Relaxed structures: Fd-3m ZnAl2O4(100) on Fd-3m ZnCr2O4(100)

1 cell of ZnAl2O4(100) on 1 of ZnCr2O4(100), with [01-1] along [011]; the film is strained by +3.5% and +2.3% in the plane and −2.7% along its normal. The learned potential PET-MAD placed the film on the substrate, for up to three pairs of terminations. DFT then relaxed up to 6 Å on each side of the interface, with the rest of the substrate held and the rest of the film rigid, and the same atoms of each slab alone.

The interface (18 Al, 18 Cr, 72 O and 18 Zn atoms), relaxed in r2SCAN+rVV10:
126
Lattice="5.8641 0 0 -0.0701 5.8637 0 0 0 50.4" pbc="T T F"
O 5.64 0.025 6.746
O 0.963 3.127 6.841
Cr 0.5 1.507 7.15
Zn 0.007 4.417 7.841
O 1.57 1.398 8.904
O 4.154 1.536 8.923
Cr 2.992 0.053 9.146
Cr 2.834 2.919 9.074
O 4.186 4.396 9.062
O 1.605 4.446 9.164
Zn 5.77 1.459 10.078
O 2.878 3.068 11.044
Cr 1.419 4.415 11.134
Cr 4.354 4.374 11.112
O 2.906 5.735 11.079
O 5.822 3.061 11.214
O -0.068 5.73 11.218
Zn 2.916 1.482 12.191
O 1.291 4.415 13.112
O 4.468 4.38 13.112
Cr 0 0 13.211
Cr -0.035 2.932 13.211
O 4.503 1.449 13.31
O 1.326 1.483 13.31
Zn 2.88 4.398 14.254
O 5.845 0.122 15.197
O -0.016 2.809 15.197
Cr 1.448 1.466 15.297
Cr 4.381 1.466 15.297
O 2.913 0.122 15.396
O 2.916 2.809 15.396
Zn -0.052 4.398 16.339
O 1.571 1.449 17.283
O 4.258 1.483 17.283
Cr 2.932 0 17.382
Cr 2.897 2.932 17.382
O 1.536 4.38 17.482
O 4.223 4.415 17.482
Zn -0.018 1.466 18.425
O 2.878 3.054 19.369
O 2.881 5.741 19.369
Cr 1.413 4.398 19.468
Cr 4.346 4.398 19.468
O 5.81 3.054 19.567
O -0.051 5.741 19.567
Zn 2.915 1.468 20.505
O 1.29 4.416 21.45
Cr 0.003 0.002 21.544
O 4.474 4.383 21.45
O 4.51 1.45 21.639
O 1.326 1.481 21.647
Cr -0.033 2.933 21.551
Zn 2.881 4.417 22.587
O 5.85 0.132 23.525
O -0.01 2.803 23.539
Cr 1.46 1.46 23.626
Cr 4.383 1.464 23.615
O 2.917 2.805 23.694
O 2.925 0.112 23.773
Zn 5.807 4.409 24.67
O 1.621 1.415 25.606
O 4.197 1.448 25.594
Al 2.932 0.01 25.673
Cr 2.887 2.953 25.661
O 1.566 4.456 25.774
O 4.184 4.471 25.774
Zn 5.839 1.495 26.674
O 2.884 3.183 27.628
O 2.869 5.709 27.569
O 5.818 3.156 27.725
Al 1.409 4.442 27.659
Al 4.344 4.44 27.658
O -0.065 5.711 27.739
Zn 2.912 1.496 28.631
O 1.216 4.443 29.538
O 4.537 4.43 29.538
Al 5.86 0.037 29.614
Al 5.828 2.969 29.61
O 1.255 1.507 29.689
O 4.569 1.499 29.689
Zn 2.877 4.433 30.588
O 5.839 0.224 31.485
O -0.014 2.783 31.487
Al 1.446 1.503 31.569
Al 4.379 1.503 31.57
O 2.907 0.224 31.654
O 2.918 2.782 31.653
Zn 5.81 4.436 32.55
O 1.635 1.512 33.447
O 4.192 1.493 33.446
Al 2.931 0.038 33.531
Al 2.895 2.97 33.53
O 1.599 4.445 33.613
O 4.158 4.425 33.614
Zn -0.018 1.503 34.511
O 2.872 3.156 35.407
O 2.883 5.715 35.408
Al 1.412 4.435 35.491
Al 4.344 4.434 35.49
O 5.804 3.155 35.575
O -0.05 5.713 35.574
Zn 2.913 1.504 36.471
O 1.226 4.425 37.368
O 4.532 4.444 37.368
Al 5.862 0.038 37.452
O 1.261 1.493 37.535
O 4.566 1.513 37.535
Al 5.828 2.97 37.452
Zn 2.877 4.427 38.395
O 5.853 0.223 39.339
O -0.025 2.787 39.344
O 2.911 0.225 39.432
Al 1.435 1.513 39.424
Al 4.387 1.494 39.421
O 2.93 2.773 39.443
Zn 0.052 4.448 40.392
Al 2.878 0.008 41.26
O 1.658 1.507 41.33
O 4.13 1.472 41.294
Al 2.908 2.966 41.285
O 1.731 4.381 41.389
O 4.155 4.481 41.583
Zn 5.794 1.485 42.672
Al 5.2 4.38 43.1
O 0.188 5.74 43.463
O 5.022 2.835 43.656

The strained slab of Fd-3m ZnAl2O4(100) alone (18 Al, 36 O and 9 Zn atoms), relaxed in r2SCAN+rVV10:
63
Lattice="5.8641 0 0 -0.0701 5.8637 0 0 0 32" pbc="T T F"
O 1.315 0.643 6.874
O 4.209 1.754 7.049
Al 2.872 0.853 7.381
Zn 5.831 1.454 7.837
O 2.912 5.72 8.934
O 2.838 3.301 9.118
O -0.032 3.177 9.175
Al 1.411 4.459 9.218
O 5.763 5.655 9.217
Al 4.319 4.385 9.251
Zn 2.928 1.616 10.097
Al 5.851 0.046 11.084
Al -0.018 2.955 11.079
O 4.537 4.415 11.075
O 1.213 4.468 11.06
O 1.267 1.508 11.161
O 4.567 1.501 11.166
Zn 2.87 4.434 12.104
O 5.842 0.224 12.968
O -0.011 2.783 12.97
O 2.91 0.224 13.137
Al 1.45 1.503 13.052
Al 4.383 1.503 13.053
O 2.921 2.782 13.136
Zn -0.051 4.436 14.033
O 1.638 1.512 14.93
O 4.196 1.493 14.929
Al 2.934 0.038 15.014
Al 2.898 2.97 15.013
O 1.602 4.445 15.097
O 4.162 4.426 15.097
Zn -0.015 1.503 15.994
O 2.875 3.156 16.89
O 2.886 5.715 16.891
Al 1.416 4.435 16.974
Al 4.347 4.435 16.973
O 5.807 3.156 17.058
O -0.046 5.714 17.057
Zn 2.916 1.504 17.954
Al 0.001 0.038 18.934
Al -0.033 2.97 18.935
O 1.229 4.425 18.851
O 4.535 4.444 18.851
O 1.265 1.494 19.018
O 4.569 1.513 19.018
Zn 2.881 4.427 19.878
O 5.856 0.223 20.822
O -0.022 2.787 20.827
O 2.914 0.225 20.915
Al 1.438 1.513 20.907
Al 4.391 1.494 20.904
O 2.933 2.773 20.926
Zn 0.055 4.449 21.875
Al 2.882 0.008 22.742
O 1.662 1.507 22.813
O 4.133 1.472 22.777
Al 2.911 2.967 22.768
O 1.735 4.381 22.872
O 4.158 4.481 23.066
Zn 5.797 1.485 24.155
Al 5.204 4.38 24.584
O 0.191 5.74 24.946
O 5.025 2.835 25.139

The interface (18 Al, 18 Cr, 72 O and 18 Zn atoms), relaxed in r2SCAN+rVV10:
126
Lattice="5.8641 0 0 -0.0701 5.8637 0 0 0 50.4" pbc="T T F"
O 5.64 0.025 6.689
O 0.963 3.127 6.784
Cr 0.5 1.507 7.093
Zn 0.007 4.417 7.784
O 1.57 1.398 8.847
O 4.154 1.536 8.866
Cr 2.834 2.919 9.018
O 4.186 4.396 9.005
Cr 2.992 0.053 9.089
O 1.605 4.446 9.107
Zn 5.77 1.459 10.021
O 2.878 3.068 10.987
O 2.906 5.735 11.022
Cr 1.419 4.415 11.077
Cr 4.354 4.374 11.055
O 5.822 3.061 11.157
O -0.068 5.73 11.161
Zn 2.916 1.482 12.134
O 1.291 4.415 13.055
O 4.468 4.38 13.055
Cr 0 0 13.154
Cr -0.035 2.932 13.154
O 4.503 1.449 13.253
O 1.326 1.483 13.253
Zn 2.88 4.398 14.197
O 5.845 0.122 15.14
O -0.016 2.809 15.14
Cr 1.448 1.466 15.24
Cr 4.381 1.466 15.24
O 2.913 0.122 15.339
O 2.916 2.809 15.339
Zn -0.052 4.398 16.282
O 1.571 1.449 17.226
O 4.258 1.483 17.226
Cr 2.932 0 17.325
Cr 2.897 2.932 17.325
O 1.536 4.38 17.425
O 4.223 4.415 17.425
Zn -0.018 1.466 18.368
O 2.878 3.054 19.312
O 2.881 5.741 19.312
Cr 1.413 4.398 19.411
Cr 4.346 4.398 19.411
O 5.81 3.054 19.51
O -0.051 5.741 19.51
Zn 2.9 1.47 20.456
O 1.285 4.426 21.39
O 4.473 4.386 21.391
Cr 5.861 0.008 21.485
Cr -0.03 2.937 21.501
O 1.322 1.48 21.625
O 4.506 1.456 21.569
Zn 2.88 4.458 22.516
O 5.828 0.151 23.458
Cr 4.373 1.496 23.543
O -0.014 2.825 23.485
Cr 1.422 1.458 23.619
O 2.867 2.808 23.571
O 2.911 0.129 23.725
Zn -0.037 4.47 24.618
O 4.167 1.49 25.492
Cr 2.763 2.956 25.479
O 4.157 4.375 25.597
Al 2.967 5.83 25.616
O 1.614 1.404 25.658
O 1.578 4.463 25.737
Zn 4.742 2.796 26.817
O 2.878 0.015 27.494
Al 1.544 1.385 27.608
O 2.873 2.9 27.588
Al 1.496 4.494 27.643
O 0.382 0 27.717
O 0.406 2.927 27.765
Zn 4.475 5.845 28.554
O 1.663 1.666 29.51
O 1.653 4.191 29.507
O 4.561 1.656 29.641
Al 0.184 2.922 29.621
Al 3.089 2.919 29.569
O 4.536 4.188 29.644
Zn 1.654 0 30.544
Al 4.567 1.465 31.537
O 3.271 2.909 31.453
O -0.035 2.95 31.455
Al 4.532 4.396 31.537
O -0.001 0.018 31.621
O 3.236 5.841 31.621
Zn 1.619 2.93 32.517
O 4.56 1.278 33.414
O 4.539 4.584 33.414
Al 0.117 5.861 33.498
Al 3.05 5.863 33.499
O 1.628 1.278 33.581
O 1.608 4.583 33.581
Zn 4.55 2.932 34.478
O 2.932 0.019 35.376
O 0.304 5.841 35.374
Al 1.635 1.464 35.458
O 0.339 2.909 35.543
O 2.896 2.95 35.542
Al 1.6 4.397 35.458
Zn 4.516 5.862 36.439
O 1.642 1.652 37.336
O 1.593 4.21 37.335
Al 0.152 2.931 37.42
Al 3.085 2.929 37.419
O 4.575 1.651 37.502
O 4.525 4.21 37.503
Zn 1.504 5.862 38.397
O 3.27 2.937 39.297
O 5.823 2.944 39.311
O 3.236 5.827 39.341
Al 4.574 1.461 39.376
Al 4.545 4.389 39.377
O 5.825 0 39.517
Zn 1.608 3.074 40.362
Al 2.944 5.846 41.118
O 4.445 1.263 41.229
O 4.42 4.57 41.345
O 1.738 1.34 41.353
O 1.553 4.712 41.397
Al 0.043 5.856 41.525
Zn 4.014 2.891 42.302
Al 1.543 1.603 43.125
O 0.204 0.586 43.239
O 2.848 2.491 43.676

The strained slab of Fd-3m ZnAl2O4(100) alone (18 Al, 36 O and 9 Zn atoms), relaxed in r2SCAN+rVV10:
63
Lattice="5.8641 0 0 -0.0701 5.8637 0 0 0 32" pbc="T T F"
O 4.107 4.72 6.819
O 2.195 1.453 7.233
Al 3.242 0.139 7.34
Zn 4.515 3.541 8.176
Al 1.618 1.567 8.946
O 0.503 0.044 9.083
O 0.314 3.058 9.13
O 2.925 5.808 9.121
O 2.876 3.094 9.242
Al 1.584 4.527 9.358
Zn 4.727 0.034 10.115
O 1.611 1.72 10.954
Al 0.139 2.945 11.098
Al 3.074 2.95 11.095
O 1.575 4.234 11.132
O 4.559 1.683 11.162
O 4.544 4.232 11.177
Zn 1.645 0.103 12.077
O 3.262 2.933 12.971
O 5.821 2.974 12.972
O 3.297 0.001 13.139
O 5.855 0.042 13.138
Al 4.559 1.489 13.055
Al 4.523 4.42 13.054
Zn 1.61 2.954 14.035
O 4.551 1.302 14.931
O 4.531 4.608 14.932
Al 0.179 0.022 15.015
Al 3.111 0.023 15.016
O 1.619 1.302 15.099
O 1.599 4.607 15.099
Zn 4.541 2.955 15.996
O 0.365 0.001 16.892
O 2.924 0.043 16.893
Al 1.626 1.488 16.975
Al 1.591 4.42 16.976
O 0.33 2.933 17.06
O 2.888 2.974 17.059
Zn 4.577 0.022 17.956
O 1.634 1.676 18.853
Al 0.144 2.955 18.937
Al 3.076 2.953 18.937
O 1.584 4.234 18.853
O 4.566 1.675 19.02
O 4.516 4.234 19.02
Zn 1.565 0.022 19.915
O 3.262 2.961 20.814
O 5.814 2.968 20.829
Al 4.565 1.485 20.894
Al 4.536 4.413 20.894
O 3.227 5.851 20.858
O 5.816 0.024 21.035
Zn 1.599 3.098 21.879
Al 3.005 0.006 22.635
O 4.436 1.287 22.746
O 1.729 1.364 22.87
O 4.411 4.593 22.863
O 1.545 4.736 22.915
Al 0.105 0.016 23.042
Zn 4.005 2.915 23.82
Al 1.535 1.627 24.642
O 0.195 0.61 24.757
O 2.839 2.515 25.194

The interface (18 Al, 18 Cr, 72 O and 18 Zn atoms), relaxed in r2SCAN+rVV10:
126
Lattice="5.8641 0 0 -0.0701 5.8637 0 0 0 50.4" pbc="T T F"
O 0.386 0.128 6.641
O 2.293 2.94 7.038
Cr 1.266 1.533 7.111
Zn -0.014 4.917 8.117
Cr 2.898 3.001 8.846
O 1.526 1.418 9.049
O 4.161 1.53 8.971
O 4.214 4.498 9.074
O 1.581 4.51 9.202
Cr 2.959 0.134 9.287
Zn 5.731 1.479 10.129
O 2.897 3.095 11.011
Cr 1.427 4.387 11.168
Cr 4.345 4.372 11.169
O 2.903 5.741 11.166
O 5.818 3.069 11.261
O 5.789 5.723 11.259
Zn 2.915 1.546 12.21
O 1.291 4.415 13.152
O 4.468 4.38 13.152
Cr 0 0 13.251
Cr -0.035 2.932 13.251
O 4.503 1.449 13.35
O 1.326 1.483 13.35
Zn 2.88 4.398 14.294
O 5.845 0.122 15.237
O -0.016 2.809 15.237
Cr 1.448 1.466 15.337
Cr 4.381 1.466 15.337
O 2.913 0.122 15.436
O 2.916 2.809 15.436
Zn -0.052 4.398 16.379
O 1.571 1.449 17.323
O 4.258 1.483 17.323
Cr 2.932 0 17.422
Cr 2.897 2.932 17.422
O 1.536 4.38 17.521
O 4.223 4.415 17.521
Zn -0.018 1.466 18.465
O 2.878 3.054 19.408
O 2.881 5.741 19.408
Cr 1.413 4.398 19.508
Cr 4.346 4.398 19.508
O 5.81 3.054 19.607
O -0.051 5.741 19.607
Zn 2.919 1.467 20.552
Cr 0 0.031 21.549
O 1.277 4.423 21.487
O 4.481 4.389 21.493
Cr -0.034 2.939 21.605
O 1.328 1.513 21.677
O 4.503 1.477 21.692
Zn 2.869 4.409 22.643
O 0.001 0.211 23.485
O 2.932 0.146 23.662
Cr 1.528 1.436 23.659
Cr 4.341 1.429 23.675
O -0.022 2.79 23.667
O 2.943 2.798 23.777
Zn 5.663 4.595 24.5
O 1.416 1.481 25.672
Cr 2.905 2.846 25.744
O 4.445 1.506 25.775
O 1.293 4.013 25.785
O 4.479 4.033 25.916
Al 0.039 2.647 25.974
Zn 1.455 5.693 26.753
Al 4.383 1.248 27.742
O 3.141 2.738 27.709
O 5.659 2.684 27.77
Al 4.394 4.219 27.767
O 3.081 5.67 27.828
O 5.64 5.689 27.839
Zn 1.489 2.742 28.772
O 4.405 1.074 29.645
O 4.37 4.4 29.642
Al -0.042 5.683 29.718
Al 2.896 5.674 29.725
O 1.49 1.082 29.803
O 1.441 4.402 29.798
Zn 4.396 2.736 30.692
O 0.15 5.653 31.596
O 2.708 5.694 31.597
Al 1.481 1.276 31.679
Al 1.446 4.209 31.68
O 0.184 2.721 31.764
O 2.742 2.763 31.763
Zn 4.362 5.674 32.66
O 1.488 1.464 33.557
Al -0.002 2.743 33.641
Al 2.93 2.742 33.64
O 1.438 4.022 33.557
O 4.421 1.464 33.724
O 4.371 4.022 33.724
Zn 1.429 5.676 34.621
O 3.117 2.721 35.517
O 5.675 2.763 35.519
Al 4.413 1.277 35.601
Al 4.378 4.208 35.6
O 3.082 5.653 35.685
O 5.639 5.694 35.684
Zn 1.464 2.742 36.581
O 4.406 1.09 37.478
O 4.385 4.396 37.478
O 1.474 1.091 37.645
O 1.454 4.396 37.645
Al -0.037 5.674 37.562
Al 2.896 5.675 37.562
Zn 4.388 2.742 38.505
O 0.148 5.667 39.45
Al 1.491 1.265 39.534
O 0.185 2.725 39.542
Al 1.437 4.216 39.531
O 2.713 5.683 39.454
O 2.733 2.775 39.553
Zn 4.373 5.78 40.502
O 1.483 1.488 41.441
Al -0.031 2.69 41.37
Al 2.927 2.755 41.395
O 1.418 3.959 41.404
O 4.355 1.595 41.5
O 4.427 4.02 41.693
Zn 1.411 5.623 42.783
Al 4.313 5.064 43.211
O 5.733 0.068 43.573
O 2.77 4.867 43.766
